Relaxed structures from a DFT study of these cases:
- a Si dangling bond (backed by two Si and one O) with added F near the interface of La-doped HfO2/SiO2 on Si(001)
- a Si dangling bond (backed by two Si and one O) near the interface of La-doped HfO2/SiO2 on Si(001)

They can include metastable forms and reference structures, such as a clean host or a free molecule. Learned potentials proposed many of the starting structures, and made any amorphous part.

A periodic cell (FH4Hf29La4O128Si122, charge -1), relaxed in r2SCAN:
288
Lattice="10.8885 0 0 0 10.8885 0 -0.2157 0.2866 38.3443" pbc="T T T"
Si 7.375 1.533 0.12
Si 6.441 6.632 0.314
Si 3.577 9.511 0.288
Si 1.669 7.054 0.428
Si 9.27 4 0.456
Si 4.325 4.38 0.488
Si 9.974 10.085 0.473
Si 0.711 1.003 0.591
Si 5.57 2.656 1.46
Si 5.341 8.357 1.517
Si 0.008 8.258 1.613
Si 8.023 5.534 1.691
Si 2.514 0.069 1.766
Si 8.267 0.12 1.774
Si 10.778 2.818 1.807
Si 2.804 5.563 1.818
Si 4.092 1.436 2.887
Si 9.449 6.948 2.937
Si 6.745 4.074 3.033
Si 1.346 4.19 3.043
Si 6.754 9.629 2.958
Si 4.098 7.011 3.097
Si 9.459 1.514 3.229
Si 1.257 9.566 3.16
Si 5.391 0.092 4.348
Si 2.781 2.814 4.299
Si 10.842 5.625 4.3
Si 5.422 5.527 4.379
Si 8.106 8.271 4.365
Si 10.822 0.093 4.5
Si 8.08 2.842 4.525
Si 2.678 8.267 4.482
Si 1.455 1.455 5.682
Si 4.039 4.182 5.744
Si 9.504 4.312 5.685
Si 6.713 1.421 5.807
Si 1.288 6.892 5.783
Si 6.779 6.87 5.759
Si 4.052 9.632 5.784
Si 9.423 9.618 5.809
Si 0.154 3.008 6.859
Si 5.351 2.805 7.14
Si 2.642 5.497 7.112
Si 5.337 8.173 7.116
Si 10.808 8.252 7.144
Si 2.691 0.087 7.152
Si 8.137 5.539 7.153
Si 7.963 10.852 7.153
F 9.957 1.997 7.526
Si 4.007 1.446 8.531
Si 1.313 4.164 8.508
Si 6.739 4.159 8.487
Si 3.982 6.838 8.481
Si 9.468 6.895 8.528
Si 6.658 9.516 8.509
Si 1.304 9.602 8.505
Si 8.749 0.718 9.208
Si 5.361 5.5 9.843
Si 10.819 5.506 9.849
Si 5.384 0.075 9.86
Si 2.61 2.767 9.874
Si 7.953 2.762 9.925
Si 2.637 8.194 9.857
Si 8.082 8.234 9.869
Si -0.034 10.923 9.908
Si 9.442 4.095 11.138
Si 3.996 4.108 11.205
Si 6.735 6.847 11.22
Si 4.013 9.594 11.175
Si 9.452 9.598 11.208
Si 1.271 1.422 11.286
Si 6.635 1.423 11.345
Si 1.299 6.811 11.269
Si 8.082 5.392 12.503
Si 10.795 8.207 12.537
Si 5.379 8.265 12.546
Si 10.747 2.816 12.602
Si 2.666 5.396 12.617
Si 2.685 10.926 12.575
Si 8.114 10.956 12.587
Si 5.186 2.758 12.696
Si 9.454 6.771 13.794
Si 6.659 4.131 13.92
Si 4.027 6.864 13.864
Si 1.271 9.604 13.879
Si 9.39 1.479 14.002
Si 6.756 9.605 13.959
Si 3.855 1.394 14.141
Si 1.279 4.038 14.062
Si 0.274 0.439 15.106
Si 0.211 5.818 15.146
Si 7.908 7.894 15.104
Si 2.454 8.024 15.137
Si 5.607 5.778 15.21
Si 5.595 0.283 15.3
Si 7.742 2.598 15.326
Si 1.941 2.144 15.435
O 1.328 6.931 15.614
O 6.76 6.873 15.697
O 6.672 1.429 15.795
H 4.998 5.208 16.441
O 8.851 8.354 16.377
H 10.756 10.838 16.442
O 3.166 8.539 16.53
O 10.47 5.381 16.591
O 8.209 3.385 16.698
O 5.038 10.449 16.67
O 1.994 2.331 17.117
Si 3.781 9.749 17.386
O 2.624 10.799 17.723
Si 8.888 8.29 17.968
Si 8.128 3.937 18.206
Si 10.502 5.601 18.163
Si 1.895 1.224 18.322
O 7.223 5.278 18.375
O 7.413 7.954 18.534
O 9.411 9.713 18.483
O 9.865 7.08 18.578
O 0.352 0.797 18.661
O 9.601 4.387 18.742
O 1.09 5.576 18.82
O 4.306 9.152 18.813
O 7.504 2.778 19.125
O 5.174 6.67 19.102
Si 6.797 6.6 19.204
Si 10.286 10.657 19.465
O 2.573 1.659 19.73
Si 4.262 7.826 19.762
O 5.714 0.953 19.903
O 2.79 7.2 20.048
Si 2.038 5.757 20.112
O 3.195 4.632 20.162
Si 6.55 2.257 20.307
O 0.302 9.546 20.284
O 9.348 0.556 20.487
O 5.575 3.539 20.704
O 7.266 6.642 20.755
O 2.853 9.871 20.901
O 5.087 8.434 21.045
Hf 4.736 10.566 21.064
O 0.579 3.085 21.262
Si 4.254 4.268 21.332
O 1.054 5.652 21.428
La 9.922 7.391 21.467
Si 1.39 9.766 21.51
O 9.481 4.984 21.6
Hf 2.112 1.929 21.66
O 7.433 2.072 21.662
O 8.451 9.156 21.654
Si 0.041 4.4 21.985
O 4.899 5.544 22.089
Hf 8.337 0.256 22.153
O 1.057 0.293 22.259
O 3.925 0.92 22.335
Hf 6.77 8.267 22.321
O 3.444 3.389 22.415
O 6.292 10.375 22.382
La 7.318 4.573 22.495
O 1.069 8.532 22.455
O 7.805 6.782 23.161
O 9.605 0.539 23.587
O 0.02 4.137 23.569
O 2.626 6.798 23.721
O 10.204 7.388 23.754
O 5.281 8.113 23.838
O 1.954 1.968 23.947
Hf 4.473 6.353 23.925
O 5.795 2.555 24.08
Hf 3.995 1.763 24.197
O 7.565 9.103 24.341
Hf 0.461 0.791 24.542
O 6.184 5.144 24.469
Hf 1.127 7.86 24.459
Hf 8.633 7.458 24.968
O 1.342 9.908 24.963
O 4.153 10.811 25.014
Hf 5.861 9.725 25.246
Hf 10.716 4.285 25.526
O 0.777 6.038 25.473
O 8.986 5.461 25.57
O 10.383 2.154 25.736
Hf 5.989 3.661 25.786
O 4.177 5.851 25.867
O 4.2 2.676 26.173
O 9.86 8.448 26.233
O 2.247 7.929 26.309
O 7.703 2.971 26.414
O 4.817 8.669 26.569
Hf 2.778 9.871 26.565
O 6.664 10.901 26.627
O 1.872 0.858 26.764
O 1.534 3.989 26.803
Hf 2.318 5.933 26.787
O 7.431 7.384 26.816
Hf 5.398 6.856 27.35
Hf 9.169 1.977 27.436
O 6.315 5.031 27.357
O 9.882 4.09 27.535
Hf 8.301 5.446 27.539
O 9.693 10.904 27.716
Hf 3.191 1.98 27.823
O 4.076 10.891 27.943
Hf 9.025 8.782 27.99
O 3.796 5.959 28.298
O 1.085 6.131 28.409
O 1.746 9.549 28.424
Hf 6.156 0.343 28.515
O 9.242 6.806 28.684
O -0.137 2.138 28.8
Hf 0.679 4.053 28.802
O 7.624 1.771 28.94
O 5.05 2.126 29.043
O 7.423 9.6 29.005
Hf 0.374 11.055 29.124
O 2.523 3.388 29.153
O 5.79 7.223 29.29
O 8.04 4.643 29.427
O 10.368 9.16 29.474
O 2.285 0.922 29.583
Hf 1.171 7.729 29.708
O 3.235 8.018 29.825
Hf 3.263 10.036 29.977
Hf 6.712 3.287 30.127
O 5.271 10.221 30.141
Hf 4.145 6.171 30.243
O 5.119 4.43 30.517
O -0.044 4.644 30.649
Hf 6.48 8.632 30.622
O 2.181 5.808 30.836
Hf 9.093 5.895 30.81
O 8.12 7.625 30.89
O -0.163 7.151 31.021
O -0.072 0.528 31.135
La 3.6 2.345 31.148
O 1.512 9.242 31.201
O 6.121 2.005 31.644
O 1.197 2.909 31.726
O 5.131 7.443 31.739
O 7.873 4.263 31.835
Si 1.354 4.688 31.791
O 3.37 10.886 31.865
La 9.788 8.977 31.982
Si 0.074 1.784 32.154
O 9.461 2.33 32.28
O 7.261 9.602 32.442
O 2.967 4.315 32.52
O 9.265 6.529 32.918
Si 8.504 3.38 33.049
O 0.68 5.238 33.144
Hf 2.309 9.694 33.071
Si 6.043 1.967 33.27
Si 4.655 7.44 33.308
O 3.122 7.926 33.356
O 4.835 3.04 33.605
O 0.565 1.319 33.65
O 4.827 5.864 33.727
O 5.777 0.462 33.795
Si 3.994 4.459 33.766
O 7.401 2.553 33.895
Si 10.16 5.605 33.864
O 0.319 9.723 33.867
Si 6.498 9.869 33.86
O 9.352 4.215 34.119
O 5.527 8.569 34.089
O 3.08 10.663 34.622
Si 0.068 11.094 34.756
O 9.444 0.561 35.21
O 3.259 4.471 35.171
O 7.43 9.904 35.194
O 10.516 6.203 35.312
Si 2.639 0.427 36.01
O 2.762 2.045 35.983
O 1.015 11.023 36.063
Si 8.274 10.852 36.21
Si 2.513 3.602 36.301
O 0.968 4.093 36.313
Si 0.118 5.444 36.654
O 7.279 1.013 36.986
O 3.496 10.683 37.239
O 9.086 10.003 37.329
O 1.002 6.524 37.441
H 6.872 7.445 37.427
O 9.72 5.035 37.517
H 0.867 1.845 37.625
O 3.19 3.955 37.7
O 8.076 3.136 38.163
O 5.116 5.785 38.16
O 2.445 8.511 38.196

A periodic cell (FH4Hf29La4O128Si122, charge -1), relaxed in r2SCAN:
288
Lattice="10.8885 0 0 0 10.8885 0 -0.2157 0.2866 38.3443" pbc="T T T"
Si 7.345 1.5 0.132
Si 6.418 6.595 0.31
Si 3.557 9.476 0.285
Si 1.646 7.016 0.442
Si 9.244 3.966 0.455
Si 4.291 4.346 0.5
Si 9.953 10.04 0.48
Si 0.687 0.962 0.59
Si 5.522 2.624 1.481
Si 5.319 8.319 1.51
Si 10.876 8.209 1.633
Si 8.004 5.506 1.689
Si 2.495 0.036 1.761
Si 8.251 0.089 1.772
Si 10.752 2.777 1.803
Si 2.772 5.522 1.838
Si 4.03 1.415 2.92
Si 6.736 9.595 2.939
Si 6.716 4.054 3.025
Si 9.439 6.883 2.968
Si 1.312 4.141 3.061
Si 4.078 6.976 3.094
Si 9.436 1.482 3.233
Si 1.252 9.53 3.156
Si 5.363 0.054 4.318
Si 2.688 2.759 4.37
Si 5.392 5.496 4.385
Si 10.799 5.522 4.357
Si 8.086 8.235 4.351
Si 10.812 0.054 4.487
Si 8.045 2.821 4.511
Si 2.668 8.23 4.483
Si 1.332 1.414 5.785
Si 6.667 1.405 5.767
Si 4.004 4.15 5.751
Si 9.462 4.197 5.777
Si 1.274 6.839 5.766
Si 6.768 6.851 5.754
Si 4.052 9.613 5.767
Si 9.422 9.575 5.782
Si 5.344 2.789 7.139
Si 10.794 2.802 7.116
Si 2.636 5.488 7.129
Si 5.39 8.215 7.109
Si 10.801 8.197 7.12
Si 8.034 10.93 7.112
Si 8.112 5.526 7.16
Si 2.689 10.919 7.157
Si 4.011 1.439 8.53
Si 9.355 1.429 8.457
Si 1.287 4.147 8.503
Si 6.722 4.154 8.492
Si 4.025 6.849 8.472
Si 9.457 6.887 8.524
Si 1.306 9.496 8.492
Si 6.73 9.571 8.502
F 1.142 1.281 8.649
Si 0.058 0.211 9.725
Si 5.403 0.085 9.851
Si 2.63 2.79 9.907
Si 8.032 2.76 9.859
Si -0.048 5.527 9.853
Si 5.386 5.524 9.86
Si 2.67 8.168 9.866
Si 8.126 8.273 9.88
Si 9.469 4.115 11.139
Si 9.528 9.716 11.115
Si 4.016 4.148 11.208
Si 6.759 6.89 11.211
Si 4.029 9.609 11.17
Si 6.698 1.424 11.307
Si 1.317 6.833 11.274
Si 1.29 1.458 11.357
Si 8.113 5.435 12.493
Si 5.396 8.288 12.548
Si 10.816 8.311 12.482
Si 10.767 2.855 12.638
Si 2.681 5.423 12.642
Si 2.723 10.95 12.594
Si 8.159 10.966 12.593
Si 5.268 2.788 12.655
Si 9.501 6.842 13.749
Si 6.714 4.151 13.917
Si 4.059 6.886 13.878
Si 1.307 9.627 13.884
Si 9.425 1.5 14.017
Si 6.78 9.624 13.956
Si 3.922 1.42 14.126
Si 1.299 4.073 14.091
Si 0.321 0.467 15.109
Si 0.233 5.866 15.143
Si 7.947 7.918 15.093
Si 2.488 8.047 15.148
Si 5.648 5.792 15.208
Si 5.635 0.305 15.308
Si 7.78 2.614 15.337
Si 1.989 2.177 15.432
O 1.357 6.961 15.625
O 6.813 6.878 15.68
O 6.708 1.45 15.809
H 5.047 5.227 16.445
O 8.882 8.378 16.371
O 3.193 8.569 16.539
H -0.07 10.87 16.452
O 10.441 5.459 16.575
O 8.234 3.412 16.704
O 5.064 10.477 16.675
O 2.028 2.357 17.116
Si 3.807 9.78 17.393
O 2.646 10.827 17.722
Si 8.905 8.325 17.964
Si 8.148 3.968 18.21
Si 10.511 5.645 18.152
Si 1.918 1.252 18.323
O 7.241 5.308 18.373
O 7.426 7.985 18.519
O 9.423 9.752 18.473
O 9.879 7.12 18.589
O 0.373 0.828 18.663
O 9.624 4.423 18.734
O 1.108 5.609 18.791
O 4.328 9.185 18.822
O 7.526 2.81 19.132
O 5.189 6.701 19.094
Si 6.812 6.633 19.197
Si 10.301 10.687 19.462
O 2.595 1.683 19.732
Si 4.274 7.85 19.762
O 5.733 0.972 19.896
O 2.801 7.223 20.037
O 3.206 4.657 20.145
Si 2.047 5.78 20.093
Si 6.564 2.278 20.303
O 0.312 9.57 20.277
O 9.362 0.582 20.485
O 5.581 3.555 20.696
O 7.281 6.676 20.747
O 2.864 9.889 20.898
O 5.094 8.453 21.049
Hf 4.747 10.587 21.058
O 0.584 3.099 21.251
Si 4.26 4.287 21.319
O 1.056 5.667 21.403
La 9.926 7.41 21.461
Si 1.4 9.782 21.505
O 9.485 5.001 21.591
Hf 2.119 1.948 21.661
O 7.442 2.093 21.661
O 8.462 9.178 21.654
Si 0.046 4.416 21.972
O 4.909 5.561 22.077
Hf 8.349 0.276 22.15
O 1.067 0.307 22.258
O 3.934 0.939 22.33
Hf 6.778 8.289 22.322
O 3.445 3.412 22.401
O 1.076 8.544 22.444
O 6.302 10.396 22.376
La 7.324 4.591 22.487
O 7.809 6.797 23.157
O 9.615 0.55 23.586
O 0.024 4.152 23.558
O 2.63 6.801 23.703
O 10.208 7.403 23.75
O 5.285 8.124 23.837
O 1.961 1.984 23.941
Hf 4.478 6.362 23.917
O 5.795 2.56 24.077
Hf 3.999 1.766 24.2
O 7.567 9.114 24.34
Hf 1.136 7.864 24.447
Hf 0.473 0.8 24.542
O 6.187 5.152 24.461
Hf 8.638 7.468 24.965
O 1.347 9.911 24.953
O 4.16 10.813 25.01
Hf 5.864 9.728 25.251
Hf 10.716 4.291 25.517
O 0.78 6.042 25.462
O 8.988 5.47 25.565
O 10.384 2.161 25.732
Hf 5.99 3.669 25.779
O 4.177 5.857 25.858
O 4.204 2.683 26.172
O 9.858 8.456 26.235
O 2.248 7.931 26.299
O 7.703 2.978 26.408
O 4.813 8.673 26.57
Hf 2.776 9.873 26.56
O 6.665 10.904 26.633
O 1.88 0.868 26.735
O 1.531 3.992 26.797
Hf 2.318 5.934 26.78
O 7.428 7.392 26.813
Hf 5.394 6.858 27.346
Hf 9.165 1.981 27.431
O 6.315 5.037 27.351
O 9.881 4.095 27.529
Hf 8.301 5.449 27.534
O 9.686 10.907 27.718
Hf 3.188 1.982 27.816
O 4.07 10.893 27.94
Hf 9.014 8.785 27.988
O 3.793 5.955 28.29
O 1.082 6.133 28.402
O 1.732 9.556 28.412
Hf 6.151 0.345 28.518
O 9.239 6.808 28.68
O -0.141 2.14 28.795
Hf 0.675 4.056 28.798
O 7.617 1.776 28.937
O 5.043 2.126 29.042
O 7.416 9.603 29.012
O 2.517 3.388 29.148
Hf 0.361 11.056 29.131
O 5.78 7.225 29.286
O 8.033 4.644 29.422
O 10.356 9.16 29.474
O 2.274 0.922 29.574
Hf 1.156 7.731 29.7
O 3.22 8.015 29.814
Hf 3.251 10.035 29.97
Hf 6.704 3.289 30.125
O 5.259 10.217 30.138
Hf 4.133 6.169 30.237
O 5.109 4.43 30.514
O -0.053 4.641 30.645
Hf 6.468 8.628 30.622
O 2.174 5.797 30.833
Hf 9.086 5.892 30.809
O 8.107 7.618 30.886
O -0.17 7.149 31.019
O -0.085 0.526 31.139
La 3.589 2.344 31.145
O 1.502 9.247 31.187
O 6.112 2.002 31.64
O 1.184 2.904 31.728
O 5.117 7.435 31.736
O 7.86 4.262 31.832
Si 1.344 4.683 31.792
O 3.357 10.887 31.858
La 9.771 8.973 31.98
Si 0.058 1.782 32.158
O 9.446 2.329 32.274
O 7.247 9.593 32.441
O 2.951 4.306 32.526
O 9.256 6.529 32.917
Si 8.49 3.378 33.046
O 0.668 5.237 33.142
Hf 2.295 9.691 33.062
Si 6.033 1.961 33.266
Si 4.636 7.433 33.303
O 3.103 7.921 33.343
O 4.824 3.034 33.599
O 0.54 1.316 33.657
O 4.805 5.859 33.729
O 5.767 0.456 33.792
Si 3.979 4.45 33.77
O 7.388 2.549 33.892
Si 10.148 5.602 33.865
O 0.304 9.718 33.856
Si 6.483 9.86 33.859
O 9.339 4.212 34.115
O 5.506 8.563 34.084
O 3.068 10.652 34.614
Si 0.05 11.082 34.756
O 9.427 0.539 35.219
O 3.254 4.449 35.18
O 7.413 9.885 35.194
O 10.501 6.189 35.318
Si 2.625 0.403 36.008
O 2.75 2.021 35.988
O 1.002 10.999 36.058
Si 8.256 10.825 36.218
Si 2.496 3.579 36.302
O 0.949 4.067 36.296
Si 0.096 5.412 36.654
O 7.259 0.983 36.994
O 3.476 10.643 37.232
O 9.066 9.967 37.332
H 6.839 7.401 37.414
O 9.694 4.986 37.505
O 0.975 6.482 37.458
H 0.835 1.804 37.622
O 3.153 3.93 37.709
O 8.027 3.115 38.174
O 5.088 5.746 38.171
O 2.417 8.476 38.205

A periodic cell (FH4Hf29La4O128Si122, net moment 1 μB), relaxed in r2SCAN:
288
Lattice="10.8885 0 0 0 10.8885 0 -0.2157 0.2866 38.3443" pbc="T T T"
Si 7.369 1.527 0.124
Si 6.439 6.625 0.309
Si 3.576 9.506 0.28
Si 1.665 7.043 0.431
Si 9.271 3.997 0.455
Si 4.314 4.375 0.489
Si 9.969 10.084 0.469
Si 0.71 1 0.59
Si 5.561 2.652 1.462
Si 5.338 8.35 1.511
Si 0.009 8.26 1.608
Si 8.022 5.53 1.688
Si 2.515 0.065 1.762
Si 8.264 0.115 1.778
Si 10.778 2.812 1.808
Si 2.797 5.553 1.83
Si 4.083 1.435 2.895
Si 9.45 6.948 2.924
Si 6.746 4.069 3.028
Si 6.748 9.619 2.953
Si 1.341 4.177 3.057
Si 4.102 7.003 3.094
Si 9.459 1.508 3.227
Si 1.264 9.561 3.154
Si 5.387 0.084 4.337
Si 2.751 2.792 4.328
Si 10.84 5.624 4.289
Si 8.096 8.251 4.349
Si 5.42 5.516 4.373
Si 10.816 0.075 4.487
Si 8.079 2.837 4.519
Si 2.684 8.263 4.476
Si 1.417 1.415 5.719
Si 4.036 4.171 5.739
Si 9.489 4.324 5.671
Si 6.704 1.421 5.799
Si 1.295 6.884 5.771
Si 6.781 6.856 5.758
Si 4.053 9.635 5.781
Si 9.431 9.585 5.785
Si 0.264 3.132 6.785
Si 5.349 2.798 7.136
Si 2.68 5.527 7.1
Si 5.37 8.201 7.101
Si 10.811 8.236 7.129
Si 7.979 10.836 7.128
Si 2.688 0.069 7.159
Si 8.131 5.525 7.156
F 9.886 2.269 7.702
Si 4.006 1.442 8.524
Si 6.741 4.131 8.493
Si 1.365 4.209 8.504
Si 4.021 6.866 8.472
Si 9.47 6.89 8.514
Si 6.669 9.523 8.521
Si 1.298 9.581 8.496
Si 9.115 1.105 8.785
Si 5.37 5.498 9.839
Si 10.823 5.502 9.839
Si 2.614 2.773 9.865
Si 2.643 8.187 9.852
Si 8.081 8.22 9.865
Si -0.039 10.926 9.893
Si 5.364 10.952 9.861
Si 7.939 2.728 9.966
Si 9.451 4.092 11.137
Si 3.99 4.121 11.198
Si 6.729 6.849 11.219
Si 4.005 9.584 11.179
Si 9.43 9.604 11.208
Si 1.264 1.443 11.278
Si 1.296 6.815 11.255
Si 6.61 1.391 11.37
Si 8.086 5.401 12.494
Si 10.797 8.24 12.519
Si 5.376 8.261 12.548
Si 10.751 2.825 12.61
Si 2.658 5.403 12.622
Si 2.681 10.938 12.561
Si 8.107 10.952 12.625
Si 5.197 2.769 12.689
Si 9.461 6.789 13.775
Si 6.676 4.13 13.916
Si 4.034 6.859 13.868
Si 1.274 9.619 13.869
Si 9.403 1.488 14.012
Si 6.748 9.586 13.972
Si 3.861 1.393 14.133
Si 1.283 4.039 14.072
Si 0.282 0.44 15.116
Si 0.214 5.825 15.148
Si 7.919 7.888 15.117
Si 2.465 8.035 15.125
Si 5.613 5.769 15.214
Si 5.597 0.279 15.304
Si 7.75 2.602 15.338
Si 1.948 2.148 15.446
O 1.332 6.944 15.578
O 6.773 6.856 15.685
O 6.676 1.429 15.775
H 5.004 5.194 16.441
O 8.865 8.35 16.374
H 10.756 10.825 16.443
O 3.164 8.565 16.504
O 10.465 5.41 16.585
O 8.204 3.396 16.696
O 5.036 10.455 16.665
O 1.999 2.34 17.113
Si 3.778 9.758 17.391
O 2.624 10.816 17.702
Si 8.894 8.296 17.976
Si 8.127 3.945 18.215
Si 10.508 5.61 18.168
Si 1.895 1.233 18.332
O 7.226 5.288 18.368
O 7.412 7.957 18.514
O 9.417 9.724 18.471
O 0.349 0.804 18.639
O 9.87 7.086 18.576
O 9.609 4.386 18.725
O 1.1 5.58 18.81
O 4.301 9.142 18.796
O 7.502 2.779 19.118
O 5.177 6.678 19.1
Si 6.799 6.61 19.208
Si 10.293 10.663 19.466
O 2.573 1.665 19.73
Si 4.264 7.832 19.77
O 5.72 0.955 19.904
O 2.792 7.203 20.047
Si 2.042 5.759 20.115
O 3.204 4.64 20.16
Si 6.555 2.259 20.313
O 0.32 9.554 20.266
O 9.359 0.564 20.484
O 5.579 3.539 20.705
O 7.276 6.655 20.749
O 2.872 9.867 20.892
O 5.101 8.447 21.039
Hf 4.748 10.58 21.088
O 0.576 3.086 21.253
Si 4.261 4.274 21.335
O 1.05 5.65 21.421
La 9.926 7.395 21.488
Si 1.406 9.766 21.5
O 9.477 4.987 21.574
O 8.458 9.168 21.649
Hf 2.109 1.939 21.674
O 7.445 2.076 21.661
Si 0.031 4.398 21.977
O 4.916 5.547 22.089
O 1.07 0.291 22.247
Hf 8.354 0.262 22.162
O 3.925 0.934 22.34
Hf 6.781 8.276 22.328
O 3.442 3.402 22.416
O 1.078 8.529 22.439
O 6.304 10.387 22.395
La 7.327 4.574 22.512
O 7.828 6.792 23.153
O 9.625 0.54 23.591
O -0.01 4.135 23.56
O 2.641 6.8 23.697
O 10.215 7.403 23.764
O 5.29 8.118 23.836
O 1.95 1.977 23.937
Hf 4.485 6.357 23.926
O 5.786 2.583 24.075
Hf 3.996 1.776 24.21
O 7.571 9.109 24.338
Hf 1.148 7.855 24.449
O 6.206 5.166 24.478
Hf 0.476 0.794 24.565
Hf 8.64 7.468 24.976
O 1.356 9.901 24.952
O 4.165 10.819 25.01
Hf 5.866 9.731 25.249
Hf 10.714 4.286 25.525
O 0.796 6.027 25.453
O 8.994 5.474 25.575
O 10.381 2.158 25.742
Hf 5.987 3.679 25.792
O 4.181 5.843 25.864
O 4.202 2.685 26.176
O 9.856 8.459 26.243
O 2.252 7.923 26.304
O 7.698 2.978 26.411
O 4.813 8.673 26.565
Hf 2.778 9.869 26.561
O 6.665 10.905 26.632
O 1.881 0.869 26.718
O 1.531 3.983 26.807
Hf 2.32 5.926 26.788
O 7.429 7.394 26.819
Hf 9.16 1.982 27.438
O 6.317 5.04 27.365
Hf 5.396 6.862 27.351
O 9.879 4.094 27.534
Hf 8.303 5.454 27.542
O 9.686 10.909 27.725
Hf 3.178 1.986 27.816
O 4.066 10.897 27.941
Hf 9.014 8.792 27.995
O 3.796 5.96 28.296
O 1.08 6.132 28.405
O 1.729 9.56 28.413
Hf 6.147 0.353 28.517
O 9.24 6.813 28.69
O -0.146 2.141 28.805
Hf 0.671 4.055 28.806
O 7.614 1.781 28.941
O 5.039 2.133 29.041
O 7.414 9.611 29.013
Hf 0.357 11.058 29.142
O 2.516 3.392 29.153
O 5.781 7.234 29.29
O 8.039 4.648 29.429
O 10.354 9.165 29.484
O 2.27 0.926 29.573
Hf 1.157 7.733 29.7
O 3.219 8.023 29.815
Hf 3.253 10.041 29.967
Hf 6.704 3.297 30.127
O 5.259 10.228 30.14
Hf 4.136 6.179 30.242
O 5.11 4.439 30.52
Hf 6.47 8.64 30.622
O -0.051 4.649 30.652
O 2.174 5.811 30.837
Hf 9.086 5.902 30.81
O 8.108 7.629 30.895
O -0.168 7.155 31.024
La 3.592 2.353 31.141
O -0.08 0.534 31.153
O 1.502 9.251 31.193
O 6.114 2.014 31.645
O 1.191 2.915 31.732
O 5.118 7.452 31.74
O 7.864 4.274 31.84
Si 1.347 4.694 31.794
O 3.359 10.894 31.859
La 9.775 8.98 31.983
Si 0.066 1.796 32.165
O 9.455 2.344 32.291
O 7.251 9.61 32.446
O 2.957 4.321 32.528
O 9.259 6.546 32.925
Si 8.494 3.393 33.054
O 0.671 5.242 33.149
Hf 2.298 9.701 33.058
Si 6.037 1.976 33.27
Si 4.642 7.449 33.307
O 3.109 7.935 33.356
O 4.831 3.049 33.611
O 0.555 1.335 33.666
O 4.816 5.875 33.733
O 5.77 0.471 33.802
Si 3.989 4.467 33.767
O 7.393 2.56 33.9
Si 10.152 5.614 33.865
O 0.31 9.734 33.87
Si 6.485 9.877 33.859
O 9.338 4.23 34.129
O 5.514 8.577 34.093
O 3.074 10.665 34.618
Si 0.064 11.101 34.759
O 9.44 0.564 35.229
O 3.261 4.474 35.18
O 7.417 9.907 35.2
O 10.514 6.208 35.318
Si 2.635 0.425 36.002
O 2.767 2.042 35.999
O 1.011 11.027 36.071
Si 8.264 10.849 36.209
Si 2.512 3.6 36.299
O 0.964 4.086 36.317
Si 0.115 5.437 36.648
O 7.271 1.008 37
O 3.489 10.676 37.239
O 9.07 9.998 37.338
H 6.872 7.437 37.425
O 9.718 5.027 37.519
O 0.997 6.509 37.454
H 0.867 1.85 37.63
O 3.176 3.952 37.71
O 8.068 3.132 38.183
O 5.108 5.781 38.171
O 2.448 8.497 38.211
